Relaxed structures from a DFT study of the etch step *Hf + *OH + HF(g) → *Hf-F + H2O(g) (HF turning OH into H2O) on hydroxylated monoclinic HfO2(-111), with 2.3 terminal OH, 2.3 bridging OH and 2.3 H2O per nm²

They can include metastable forms and reference structures, such as a clean host or a free molecule. Learned potentials proposed many of the starting structures, and made any amorphous part.

A slab (FH23Hf36O83), relaxed in r2SCAN+rVV10 with the first 54 atoms held:
143
Lattice="11.8704 0 0 -4.9449 11.0328 0 0 0 25" pbc="T T F"
H 5.78 0.34 6
H 0.18 4.02 6
H 6.44 7.68 6
H 2.74 1.61 6.15
O 3.08 2.51 6.25
H 2.27 3.11 6.2
H 9.01 5.28 6.15
O -2.52 6.18 6.25
H 8.53 6.77 6.2
H 3.4 8.96 6.15
O 3.75 9.86 6.25
H 2.93 10.46 6.2
O 6.57 0.34 6.55
O 0.96 4.02 6.55
O 7.23 7.68 6.55
H 7.35 2.44 6.78
H 1.75 6.11 6.78
H -3.86 9.79 6.77
O 7.87 3.13 7.22
O 2.26 6.81 7.22
O -3.34 10.49 7.22
O 10.63 0.48 7.78
O 5.03 4.15 7.78
O -0.58 7.83 7.78
O 4.21 0.47 7.93
O -1.4 4.15 7.94
O 4.87 7.82 7.94
Hf 9.51 2.27 8.34
Hf 3.91 5.95 8.34
Hf -1.7 9.63 8.34
Hf 3.78 2.55 8.42
Hf -1.83 6.22 8.42
Hf 4.44 9.9 8.42
O 8.24 0.68 8.49
O 2.63 4.35 8.49
O -2.97 8.03 8.48
Hf 6.25 0.12 8.6
O 1.75 1.95 8.56
Hf 0.65 3.8 8.6
O 8.02 5.63 8.57
Hf 6.91 7.47 8.6
O 2.41 9.31 8.56
Hf 0.5 0.4 8.9
Hf 6.77 4.07 8.9
Hf 1.16 7.75 8.9
O 5.82 2.09 9.2
O 0.21 5.77 9.2
O 6.48 9.45 9.2
O -0.58 2.23 9.48
O 5.68 5.91 9.48
O 0.08 9.59 9.48
O 8.48 3.11 9.81
O 2.87 6.79 9.81
O -2.73 10.47 9.81
O 3.744 2.86 10.461
O -1.86 6.538 10.461
O 4.404 10.212 10.459
O 6.623 0.167 10.84
O 1.018 3.841 10.841
O 7.283 7.516 10.842
O 0.207 0.296 11.024
O 6.47 3.973 11.022
O 0.863 7.65 11.027
Hf 5.462 1.997 11.362
Hf -0.142 5.671 11.362
Hf 6.123 9.351 11.361
O 4.202 0.415 11.585
Hf -0.265 2.299 11.616
O -1.403 4.089 11.574
Hf 6.001 5.975 11.625
O 4.865 7.772 11.595
Hf 0.401 9.652 11.619
O 9.653 1.688 11.831
Hf 8.509 3.49 11.81
O 4.044 5.365 11.825
Hf 2.902 7.168 11.813
O -1.554 9.033 11.841
Hf -2.698 10.84 11.807
Hf 8.395 0.107 12.042
Hf 2.788 3.788 12.048
Hf -2.813 7.449 12.044
O 1.772 1.808 12.396
O 8.032 5.483 12.401
O 2.439 9.169 12.395
O 7.235 1.946 12.577
O 1.629 5.617 12.575
O -3.975 9.294 12.573
O 4.506 2.915 12.947
O 5.175 10.279 12.942
O -1.117 6.537 12.955
O -0.222 2.71 13.627
O 6.027 6.349 13.635
O 0.439 10.064 13.618
O 8.864 3.554 13.943
O 3.245 7.233 13.943
O -2.371 10.916 13.932
O 8.054 0.018 14.196
O 2.426 3.689 14.207
O -3.166 7.364 14.198
Hf 1.501 1.708 14.502
Hf 7.753 5.393 14.528
Hf 2.143 9.065 14.52
O 0.856 7.523 14.688
O 0.243 0.152 14.847
Hf 7.606 1.98 14.814
O 6.517 3.826 14.843
Hf 2.01 5.685 14.815
Hf -3.611 9.334 14.797
O 5.628 1.424 14.94
O 6.275 8.776 14.918
Hf 4.479 3.234 14.978
Hf -1.122 6.918 14.987
Hf 5.139 10.586 14.975
Hf -1.272 3.514 15.102
O 0.054 5.1 15.075
Hf 4.993 7.187 15.113
Hf -0.605 10.875 15.09
O 4.065 5.269 15.442
O 9.661 1.649 15.503
O -1.572 9.002 15.462
O 3.221 1.627 15.632
O -2.378 5.307 15.638
O 3.889 8.999 15.623
F 0.374 2.586 16.126
O 6.655 6.335 16.206
O 1.031 9.985 16.195
H 7.171 7.033 16.646
H 1.555 10.657 16.663
O 1.951 6.229 16.804
O -3.931 9.087 16.849
O 7.297 1.752 16.863
O -0.406 7.125 17.12
H 5.986 2.666 17.203
O 5.171 3.26 17.155
H 0.528 6.713 17.161
H -0.24 8.077 17.19
H 6.637 9.984 17.193
O 5.816 10.575 17.157
H 11.089 0.438 17.308
H 5.511 4.159 17.268
H 8.089 1.758 17.406
H 2.566 5.824 17.418
H -3.146 9.094 17.403

A slab (FH23Hf36O83), relaxed in r2SCAN+rVV10 with the first 54 atoms held:
143
Lattice="11.8704 0 0 -4.9449 11.0328 0 0 0 25" pbc="T T F"
H 5.781 0.335 6.001
H 0.175 4.016 6.002
H 6.436 7.677 6
H 2.74 1.61 6.149
H 3.403 8.965 6.148
O 3.085 2.509 6.249
H 2.27 3.106 6.204
H 9.008 5.277 6.155
H 8.532 6.772 6.205
O 3.746 9.864 6.249
H 2.931 10.46 6.204
O -2.521 6.178 6.25
O 6.57 0.337 6.549
O 7.226 7.679 6.548
O 0.965 4.016 6.55
H 7.351 2.435 6.778
H 1.745 6.111 6.779
H -3.86 9.795 6.774
O 7.866 3.129 7.224
O 2.26 6.805 7.224
O -3.345 10.486 7.223
O 10.631 0.476 7.784
O 5.025 4.154 7.785
O -0.58 7.831 7.784
O 4.208 0.469 7.934
O -1.397 4.146 7.936
O 4.867 7.824 7.936
Hf 9.511 2.274 8.338
Hf 3.906 5.952 8.338
Hf -1.699 9.63 8.337
Hf 3.778 2.548 8.42
Hf -1.828 6.225 8.42
Hf 4.438 9.903 8.42
O 8.237 0.675 8.486
O 2.632 4.353 8.487
O -2.974 8.031 8.483
Hf 6.253 0.118 8.598
O 1.75 1.951 8.561
Hf 0.649 3.796 8.598
O 8.016 5.628 8.565
Hf 6.913 7.473 8.598
O 2.41 9.307 8.561
Hf 0.501 0.396 8.899
Hf 6.766 4.074 8.9
Hf 1.161 7.751 8.899
O 5.815 2.093 9.198
O 0.21 5.771 9.199
O 6.476 9.449 9.198
O -0.583 2.231 9.48
O 5.682 5.909 9.48
O 0.077 9.586 9.479
O 8.479 3.11 9.806
O 2.873 6.789 9.806
O -2.731 10.466 9.805
O 3.745 2.838 10.452
O -1.865 6.518 10.469
O 4.396 10.211 10.454
O 6.619 0.161 10.834
O 7.283 7.51 10.842
O 1.01 3.86 10.854
O 0.196 0.296 11.027
O 6.467 3.969 11.024
O 0.866 7.643 11.02
Hf 5.475 1.985 11.356
Hf -0.16 5.673 11.351
Hf 6.127 9.36 11.353
O 4.211 0.408 11.607
O -1.406 4.095 11.609
Hf 5.994 5.967 11.618
O 4.867 7.77 11.566
Hf 0.392 9.648 11.618
Hf -0.27 2.307 11.678
O 9.652 1.683 11.845
Hf 8.514 3.481 11.829
O 4.026 5.365 11.818
Hf 2.922 7.197 11.785
O -1.563 9.027 11.806
Hf -2.704 10.838 11.806
Hf 8.39 0.097 12.039
Hf 2.804 3.751 12.014
Hf -2.824 7.462 12.047
O 1.779 1.801 12.362
O 8.025 5.484 12.397
O 2.419 9.171 12.387
O 7.235 1.936 12.567
O 1.622 5.632 12.594
O -3.979 9.293 12.551
O 4.516 2.904 12.928
O 5.146 10.244 12.932
O -1.051 6.595 12.979
O 5.967 6.32 13.633
O 0.4 9.959 13.642
O -0.213 2.698 13.686
O 3.225 7.261 13.901
O -2.363 10.885 13.931
O 8.83 3.55 13.991
O 2.457 3.665 14.152
O -3.191 7.381 14.155
O 3.065 11.021 14.186
Hf 1.475 1.681 14.497
Hf 7.726 5.383 14.503
Hf 2.143 9.071 14.54
Hf 1.978 5.652 14.63
O 0.22 0.102 14.743
Hf 7.608 1.981 14.796
O 6.456 3.835 14.809
Hf -3.626 9.319 14.796
O 5.608 1.418 14.915
O 6.262 8.745 14.935
Hf 4.46 3.205 14.97
Hf -1.119 6.941 14.997
O 0.94 7.479 15.037
Hf 5.126 10.587 14.963
Hf 4.964 7.191 15.115
Hf -0.611 10.855 15.106
O 0.123 5.099 15.19
Hf -1.284 3.514 15.316
O 9.634 1.572 15.413
O -2.383 5.391 15.516
O -1.563 8.965 15.47
O 3.227 1.612 15.626
O 3.837 5.357 15.563
O 3.872 8.98 15.648
O 0.461 2.454 16.156
O 6.605 6.299 16.199
O 1.063 10.044 16.195
H 7.119 6.974 16.671
H 1.576 10.727 16.653
O 7.315 1.917 16.848
O -3.906 9.161 16.848
H 0.807 2.796 16.982
O 5.141 3.294 17.129
O 5.838 10.662 17.119
H 11.087 0.545 17.208
H 6.007 2.758 17.167
H 6.665 10.091 17.186
F -1.475 3.741 17.302
H 5.405 4.214 17.266
O -1 6.676 17.309
H 8.105 2.014 17.39
H -3.103 9.128 17.375
H -1.163 5.724 17.467
H -0.18 6.918 17.751
